Relaxed structures: amorphous Si70Y30 oxynitride with 50% N

A learned potential made each cell by melting and quenching, and DFT then relaxed it at 0 K.

A cell of the glass, with its volume free (N30O29Si28Y12), relaxed in r2SCAN+rVV10:
99
Lattice="10.813 0 0 0 10.813 0 0 0 10.813" pbc="T T T"
O 3.15 0.185 0.079
N 2.908 6.45 0.096
O 4.942 4.331 0.298
O 0.498 7.204 0.398
N 9.051 2.295 0.617
N 2.724 2.771 0.585
Si 9.674 6.868 0.714
N 6.365 1.328 0.806
Y 10.786 10.023 0.841
Si 7.971 9.352 0.881
Y 0.262 3.317 1.148
N 6.371 8.994 1.131
Si 2.628 1.25 1.239
Y 7.134 4.378 1.223
N 9.339 5.386 1.498
Si 7.927 1.466 1.579
N 9.17 8.288 1.553
N 0.963 1.169 1.871
N 5.985 6.24 2.124
Y 2.485 7.137 2.123
O 8.322 10.697 2.115
Si 5.873 7.899 2.284
Y 5.302 10.742 2.264
O 1.514 9.112 2.513
O 4.334 8.379 2.745
N 3.32 0.805 2.82
N 7.765 2.546 2.917
Si 10.01 5.472 3.024
O 0.833 5.755 2.952
O 5.667 3.882 3.15
O 3.485 5.493 3.308
Si 1.734 1.182 3.411
Si 5.136 5.44 3.36
O 10.134 3.899 3.579
O 6.561 8.54 3.763
Y 8.685 8.856 3.792
O 5.831 1.236 4.075
Si 8.913 2.897 4.123
N 9.171 6.384 4.127
Si 1.441 9.224 4.132
Si 6.374 2.826 4.271
O 9.918 1.665 4.412
O 1.99 2.509 4.357
O 0.104 8.336 4.41
N 1.208 0.042 4.616
Y 1.883 4.686 4.705
N 5.535 5.976 4.933
O 2.611 8.528 5.04
Y 3.988 1.305 5.226
Y 4.853 8.274 5.163
N 7.763 3.391 5.301
Si 10.228 7.085 5.27
Si 10.637 0.668 5.432
O 9.509 10.312 5.51
N 5.125 3.184 5.682
Y 7.73 5.917 5.935
N 0.593 6.158 5.978
Si 4.848 4.883 6.108
N 8.92 7.877 6.053
O 4.874 10.368 6.333
N 3.252 5.314 6.47
O 0.113 1.358 6.84
Si 9.481 9.24 6.824
Y 2.041 8.101 7.323
O 0.187 9.099 7.3
N 1.158 3.818 7.448
N 5.897 5.165 7.425
Si 0.17 5.328 7.416
N 5.135 8.025 7.441
Y 6.773 3.126 7.487
N 9.351 5.158 7.595
O 8.349 9.995 7.658
Si 2.513 4.83 7.91
Si 4.854 9.696 7.909
Si 0.664 2.287 8.068
Si 5.866 6.709 8.222
O 7.494 6.812 8.298
N 3.221 9.812 8.374
N 1.392 6.179 8.496
O 1.921 1.473 8.742
Si 8.495 5.629 8.966
N 5.992 10.452 9.039
Si 7.772 10.541 9.032
N 7.605 1.528 9.073
O 10.21 2.469 9.074
N 3.519 4.436 9.182
Si 2.338 10.778 9.408
O 4.886 2.176 9.467
N 7.878 4.163 9.651
Si 8.74 2.656 9.806
O 5.374 6.568 9.768
Si 6.07 1.145 9.948
O 0.961 10.098 9.871
O 9.157 6.671 10.017
Si 3.9 3.218 10.325
Si 4.204 5.611 10.297
Si 1.376 6.103 10.251
N 8.644 10.032 10.348
O 0.679 4.69 10.487

A cell of the glass, with its volume free (N30O31Si29Y12), relaxed in r2SCAN+rVV10:
102
Lattice="11.0192 0 0 0 11.0192 0 0 0 11.0192" pbc="T T T"
N 6.676 1.853 -0.001
Si 7.637 0.36 0.059
Si 7.293 3.448 0.222
N 9.081 3.376 0.17
O 3.601 6.165 0.369
O 0.709 7.242 0.733
N 4.224 0.789 1.053
Y 7.619 6.359 1.099
O 0.326 0.555 1.481
O 7.894 0.129 1.671
N 7.235 4.027 1.836
Si 8.964 3.835 1.893
Si 4.037 6.269 1.961
Y 2.401 0.525 2.092
Si 1.379 7.386 2.147
N 9.441 5.41 2.345
N 5.69 6.62 2.278
O 5.77 9.435 2.26
O 1.385 3.304 2.505
Y 5.767 0.529 2.621
N 3.021 7.55 2.589
N 9.685 2.553 2.711
N 3.896 4.736 2.678
O 1.004 8.898 2.79
Y 9.696 0.301 2.872
O 0.976 6.102 3.023
Si 6.039 8.092 3.015
O 7.73 7.933 3.17
Si 2.824 3.651 3.259
O 3.487 2.143 3.438
Si 0.071 2.951 3.487
Y 5.933 4.361 3.613
Si 10.516 5.724 3.584
Si 2.399 8.756 3.736
N 3.338 10.154 3.824
O 6.544 2.218 4.021
O 0.551 1.562 4.242
N 10.119 7.199 4.422
Si 8.453 7.397 4.529
O 5.352 8.195 4.538
N 10.886 4.319 4.585
O 2.463 3.941 4.901
O 7.833 5.952 4.905
Si 4.626 9.7 4.884
N 8.453 0.377 4.964
N 5.712 10.916 4.976
Si 6.875 1.11 5.192
N 1.714 8.357 5.308
O 10.238 9.67 5.377
Y 2.775 1.555 5.475
Si 0.01 8.163 5.548
O 8.007 8.457 5.729
Si 1.058 4.176 5.808
O 5.675 5.248 5.796
Si 8.66 9.998 5.918
O 1.531 10.903 5.99
Y 10.642 1.044 6.24
O 8.04 3.836 6.324
Si 7.24 5.25 6.278
N 4.009 9.329 6.445
Si 2.316 9.549 6.479
N 6.503 1.588 6.741
N 1.055 2.705 6.722
Y 5.163 7.27 6.925
N 10.756 7.638 7.11
N 1.135 5.11 7.283
O 3.433 0.961 7.405
Si 7.489 2.697 7.43
N 8.497 10.235 7.575
Y 5.429 10.909 7.621
N 7.354 6.099 7.754
O 1.907 9.489 8.042
N 8.941 2.069 8.079
Si 0.656 6.575 8.058
Si 1.328 3.588 8.183
O 10.807 0.152 8.341
O 6.478 3.654 8.319
O 6.181 8.77 8.282
Y 8.658 7.971 8.361
Si 9.118 0.429 8.603
O 2.756 3.119 8.813
N 4.746 6 8.783
Si 3.026 1.499 8.9
Si 6.253 5.205 8.902
Si 1.064 10.372 9.103
Y 9.32 4.48 9.262
N 2.009 6.985 9.263
O 4.587 1.316 9.384
O 0.258 3.49 9.384
N 10.459 6.576 9.415
N 1.854 0.675 9.793
Si 3.69 6.801 9.872
Si 6.027 8.821 9.952
O 0.421 9.195 10.065
Si 0.65 7.556 10.194
O 4.487 8.276 10.194
N 9.073 0.255 10.264
N 7.07 4.945 10.368
O 7.327 7.939 10.441
N 6.246 10.495 10.383
Si 5.235 0.893 10.796
Y 10.781 1.745 10.815

A cell of the glass, with its volume free (N31O31Si29Y13), relaxed in r2SCAN+rVV10:
104
Lattice="11.0071 0 0 0 11.0071 0 0 0 11.0071" pbc="T T T"
Si 4.801 5.446 0.342
N 6.096 6.485 0.3
Si 7.653 7.003 0.288
O 0.33 10.442 0.538
N 4.876 3.79 0.64
N 4.491 1.354 0.729
N 9.207 6.341 0.681
O 0.084 3.763 0.771
O 4.96 9.316 0.815
Si 2.38 7.18 0.935
O 7.13 10.854 0.872
Y 2.974 10.65 0.968
Si 1.499 3.067 1.275
O 7.514 8.344 1.33
N 3.488 6.031 1.367
Y 10.161 8.556 1.408
O 7.157 2.834 1.603
Si 6.379 9.545 1.56
Si 10.947 0.525 1.729
Si 5.532 2.468 1.655
O 9.603 1.397 1.797
N 1.336 1.456 1.754
Y 9.188 4.334 1.804
N 1.011 7.281 1.808
N 2.347 3.717 2.535
Si 3.139 5.137 2.839
O 10.671 10.343 2.938
O 6.116 9.761 3.127
Y 7.976 1.613 3.271
N 5.355 1.881 3.279
O 2.18 10.454 3.275
O 4.62 4.961 3.442
O 7.174 5.625 3.387
Si 0.797 6.69 3.423
N 10.522 5.583 3.546
Y 2.526 1.76 3.696
O 8.907 3.567 3.827
O 2.291 6.087 3.899
Si 0.862 9.837 4.029
N 0.655 8.16 4.307
Si 5.878 5.103 4.377
N 8.075 8.352 4.381
Si 7.528 6.804 4.514
Si 6.992 9.668 4.532
O 7.831 0.007 4.677
Si 9.633 4.759 4.723
Si 5.191 2.36 4.874
O 3.699 3.054 5.052
O 6.192 3.696 5.161
N 5.987 6.552 5.294
N 1.064 2.09 5.523
O 8.649 6.012 5.455
O 3.221 9.868 5.659
N 0.371 10.257 5.65
Y 9.862 8.385 5.809
N 5.849 9.364 5.842
N 5.03 1.141 6.127
N 9.888 4.06 6.215
Si 4.586 10.492 6.197
Y 2.11 8.151 6.29
Si 0.665 0.691 6.436
Si 5.679 7.739 6.489
Si 0.111 3.048 6.585
O 0.156 6.748 6.663
Y 3.033 2.751 7.023
O 7.701 1.692 7.237
O 2.05 0.701 7.44
O 4.052 4.761 7.377
O 7.042 7.602 7.436
N 4.29 7.523 7.457
N 10.576 1.527 7.581
N 1.156 4.013 7.605
Y 8.433 5.043 7.732
Si 0.608 5.664 7.811
O 9.205 9.11 7.842
O 4.287 10.445 7.943
Si 8.942 1.729 8.246
Si 3.616 6.154 8.196
Y 6.054 0.977 8.316
O 6.556 4.343 8.349
N 1.657 9.261 8.31
N 1.978 6.544 8.42
Si 2.694 10.583 8.456
Si 7.856 8.523 8.556
Si 5.037 4.242 8.718
O 9.109 3.234 8.887
N 4.458 2.663 9.044
N 10.419 5.492 9.033
N 6.817 9.67 9.342
Si 1.584 7.957 9.42
Y 10.607 10.198 9.391
N 8.7 0.708 9.559
Y 0.126 3.383 9.611
N 4.34 5.565 9.643
N 8.241 7.223 9.609
O 2.657 0.182 9.922
Y 5.067 8.149 9.941
Si 9.862 6.718 10.074
N 0.033 7.94 10.101
Si 7.889 10.549 10.433
N 2.785 8.143 10.638
Si 3.962 2.616 10.719
O 2.306 3.035 10.772
O 9.09 9.531 10.792

A cell of the glass, with its volume free (N30O29Si28Y12), relaxed in r2SCAN+rVV10:
99
Lattice="10.7298 0 0 0 10.7298 0 0 0 10.7298" pbc="T T T"
Si 7.322 2.158 0.237
O 3.121 7.453 0.185
Si 4.509 8.334 0.221
Y 1.643 3.214 0.299
N 3.961 4.928 0.299
N 4.195 9.92 0.748
N 6.052 3.12 0.835
O 0.322 1.361 1.006
O 8.31 2.06 1.508
N 1.338 9.515 1.469
Y 1.289 7.12 1.645
N 5.61 8.017 1.607
Y 8.082 8.785 1.638
O 9.668 7.112 1.738
Si 2.838 10.277 1.801
O 2.584 1.216 2.005
Si 4.007 5.055 2.044
Si 5.152 9.622 2.217
Si 6.816 3.824 2.272
Si 0.947 1.605 2.474
N 8.481 4.538 2.526
N 5.719 5.224 2.482
O 3.584 3.579 2.63
N 0.676 3.289 2.722
O 6.513 10.395 2.655
N 2.973 6.145 2.812
Si 8.997 6.146 2.845
O 9.441 9.858 2.836
Si 5.928 6.843 2.865
Si 0.345 9.642 2.959
N 3.832 9.957 3.233
N 7.646 7.118 3.343
Y 4.438 1.695 3.374
Si 9.941 3.895 3.389
Y 8.094 1.164 3.47
N 6.459 2.793 3.592
N 0.713 0.427 3.684
N 0.903 8.224 3.72
N 10.313 5.628 3.937
Y 2.205 4.405 4.256
N 5.38 7.264 4.433
N 9.476 3.012 4.738
Y 3.218 8.194 4.709
Si 0.401 7.03 4.797
Si 6.993 7.531 4.901
N 2.372 2.067 5.011
Y 6.063 4.392 5.139
Si 1.45 0.641 5.253
O 7.279 8.981 5.531
O 4.903 1.296 5.601
O 4.054 3.858 5.566
N 1.78 6.366 5.631
O 8.374 0.769 5.684
O 9.943 7.511 5.764
O 7.548 6.24 5.872
N 2.268 10.051 5.852
Si 9.538 1.914 6.046
Si 3.673 2.319 6.056
O 0.077 0.826 6.208
Y 9.626 4.945 6.413
Y 9.327 9.471 6.579
Y 5.961 10.4 6.654
O 6.767 3.375 6.84
N 4.253 8.752 7.073
N 9.615 2.909 7.387
Si 1.761 6.569 7.375
Si 2.67 9.518 7.407
O 5.73 6.5 7.503
O 3.454 2.185 7.614
Si 7.334 6.581 7.556
O 1.704 8.181 7.644
N 0.475 5.589 7.876
N 8.204 7.868 7.962
Si 4.535 7.428 8.102
O 7.564 10.545 8.066
O 7.896 5.189 8.203
Si 6.947 3.792 8.379
N 3.225 6.306 8.416
O 10.358 9.201 8.511
N 2.643 10.524 8.776
Si 2.863 1.479 8.959
Si 9.461 2.658 9.017
O 5.505 4.056 9.049
Si 9.277 8.155 9.203
O 1.287 1.91 9.292
O 9.475 1.016 9.469
N 7.836 2.898 9.502
Si 0.063 5.464 9.496
O 5.193 7.971 9.541
Si 8.131 10.678 9.568
O 10.262 3.891 9.855
O 9.839 6.763 9.874
Y 0.623 10.583 10.026
Si 2.956 5.972 10.084
N 3.644 2.316 10.213
Si 4.782 3.515 10.42
N 8.68 9.276 10.352
O 6.988 0.605 10.534
N 1.392 5.523 10.553

A cell of the glass, with its volume free (N30O31Si29Y12), relaxed in r2SCAN+rVV10:
102
Lattice="10.6848 0 0 0 10.6848 0 0 0 10.6848" pbc="T T T"
N 5.068 5.174 0.025
O 4.884 2.823 0.135
Si 6.017 6.594 0.236
N 7.964 8.791 0.161
N 5.989 10.64 0.506
O 3.251 8.046 0.704
N 1.656 10.213 0.744
O 8.917 0.679 1.102
Y 3.822 1.012 1.136
O 2.954 4.28 1.205
Si 0.572 6.204 1.184
O 9.663 6.773 1.236
Si 8.736 9.789 1.231
Y 7.007 1.89 1.275
O 8.532 3.834 1.27
Si 4.633 4.098 1.437
Si 2.042 8.758 1.624
Si 6.109 9.336 1.594
N 0.474 4.567 1.742
N 5.888 7.582 1.65
O 10.094 9.26 1.928
Si 1.837 3.632 2.301
N 1.321 7.29 2.29
N 2.096 1.97 2.423
Si 9.702 4.065 2.433
Y 0.214 0.703 2.549
N 5.01 2.818 2.588
O 7.577 9.422 2.564
O 4.932 9.949 2.621
N 4.905 5.307 2.908
O 2.533 9.422 3.112
Si 5.647 6.847 3.19
N 9.992 2.686 3.273
N 7.411 1.164 3.437
O 9.208 5.309 3.411
Y 9.7 7.75 3.455
O 2.241 4.262 3.755
Si 5.305 3.907 3.92
Si 4.04 9.409 3.897
Si 7.797 10.338 4.037
Y 2.671 6.347 4.121
N 7.121 6.686 4.108
N 4.531 7.772 4.172
N 7.007 3.848 4.326
O 9.364 9.927 4.302
Si 7.941 5.257 4.521
Y 2.846 2.161 4.734
Si 7.448 2.213 4.721
Si 10.261 2.532 4.914
O 0.659 1.283 5.053
O 0.388 6.552 5.093
N 4.071 10.649 5.099
N 6.802 9.798 5.293
N 4.423 3.722 5.374
N 8.826 2.133 5.725
O 0.335 3.821 5.667
O 6.265 1.766 5.806
Si 5.649 0.238 5.863
N 8.722 5.29 6.041
Y 6.438 7.698 6.032
Si 10.395 5.266 6.063
N 2.185 8.075 6.429
Si 0.618 7.505 6.58
O 3.615 5.729 6.723
N 10.037 8.558 6.723
Y 10.019 0.27 6.872
Si 4.632 4.342 6.93
O 2.605 1.682 7.029
O 4.667 8.235 7.145
Si 3.412 7.253 7.225
Y 3.142 10.179 7.309
Y 7.985 3.519 7.448
O 5.342 0.129 7.467
N 0.457 5.968 7.458
N 6.049 4.671 7.8
O 7.419 8.014 7.877
Si 8.976 8.469 8.042
O 9.799 2.169 8.116
Si 2.735 2.427 8.435
N 4.01 3.529 8.426
O 8.682 10.072 8.387
O 1.039 10.524 8.529
O 1.432 3.423 8.821
O 3.158 7.138 8.883
Si 10.566 5.981 9.075
Y 6.466 9.771 9.096
N 9.596 7.367 9.223
Si 10.588 2.9 9.285
Si 5.565 3.878 9.413
O 3.846 9.7 9.353
N 9.691 4.433 9.472
O 2.738 1.375 9.719
N 7.167 3.267 9.769
Y 2.841 5.104 9.804
O 5.438 7.742 9.856
Si 3.864 8.234 9.913
Si 1.319 0.418 10.023
N 1.042 6.16 10.274
O 0.299 1.73 10.397
Si 8.201 4.426 10.418
N 7.581 6.03 10.567
Si 8.706 7.315 10.656

A cell of the glass, with its volume free (N30O29Si28Y12), relaxed in r2SCAN+rVV10:
99
Lattice="10.6961 0 0 0 10.6961 0 0 0 10.6961" pbc="T T T"
Si 8.969 9.614 0.221
N 3.064 2.525 0.335
Y 0.801 4.02 0.323
N 4.773 5.147 0.383
O 6.165 7.382 0.422
Si 6.259 8.99 0.414
N 10.175 5.957 0.481
Si 3.229 5.958 0.693
N 7.499 5.083 0.936
Si 4.025 3.72 1.095
O 3.27 7.521 1.111
N 7.54 9.751 1.094
Si 6.075 5.951 1.19
N 10.156 8.755 1.214
O 4.937 9.561 1.161
O 2.459 10.14 1.192
O 0.61 1.711 1.499
Y 7.34 2.917 1.562
Si 9.075 5.36 1.591
Si 3.516 9.006 1.71
N 9.63 3.756 1.913
N 2.743 4.728 1.905
N 5.083 2.839 2.02
O 8.627 1.281 2.055
Si 9.967 2.152 2.365
Y 2.904 1.276 2.496
O 5.697 6.191 2.719
Si 9.995 8.25 2.854
N 9.093 6.564 3.058
N 0.911 7.821 3.329
Y 7.244 10.514 3.26
N 3.492 9.046 3.46
Si 2.626 4.368 3.572
Si 5.3 2.882 3.711
N 9.385 9.57 3.844
O 1.322 10.61 3.772
N 1.759 2.965 3.944
N 4.866 1.237 4.005
O 6.898 3.163 4.004
Si 1.889 9.087 3.983
N 10.058 1.753 4.096
N 6.174 8.896 4.206
N 4.268 4.187 4.255
Si 10.443 0.104 4.426
Y 6.641 6.854 4.413
O 9.84 4.219 4.532
N 2.289 5.699 4.639
Si 9.389 5.755 4.551
Si 0.299 3.054 4.825
Si 1.232 6.998 4.83
Si 4.633 8.84 4.836
Si 3.869 5.453 5.281
O 10.507 6.528 5.463
Si 5.159 0.818 5.647
O 8.153 5.791 5.601
N 4.485 7.085 5.631
N 1.735 8.472 5.612
O 6.877 0.771 5.757
Y 8.071 2.903 5.976
N 0.07 0.036 6.085
N 4.389 10.005 6.092
N 0.377 3 6.503
Y 2.039 1.445 6.63
N 4.308 2.001 6.561
Si 0.795 9.352 6.794
N 4.034 4.948 6.948
Y 8.552 10.18 6.924
O 6.394 3.736 7.088
O 7.424 8.319 7.216
Si 4.808 3.409 7.271
Si 4.066 6.607 7.303
O 10.202 8.545 7.321
Y 9.244 6.578 7.56
O 8.889 4.207 7.744
O 8.51 1.466 7.791
Si 10.53 3.79 7.941
O 2.653 7.163 7.909
O 1.791 10.049 7.941
N 0.425 5.379 8.163
O 5.058 7.429 8.279
Y 3.95 9.564 8.256
Si 6.659 7.799 8.533
O 2.313 1.948 8.654
O 7.344 6.369 8.807
O 4.764 3.167 8.939
Si 1.543 6.357 8.928
Y 7.03 4.268 9.179
Si 9.068 1.704 9.338
N 10.485 2.701 9.325
O 6.278 9.154 9.427
O 4.277 0.525 9.49
Si 3.689 2.026 9.532
O 0.826 7.702 9.612
O 8.969 8.236 9.862
N 9.574 0.195 9.972
O 7.804 2.456 10.115
N 2.298 5.513 10.117
Y 1.083 0.662 10.221
Si 10.284 7.531 10.677
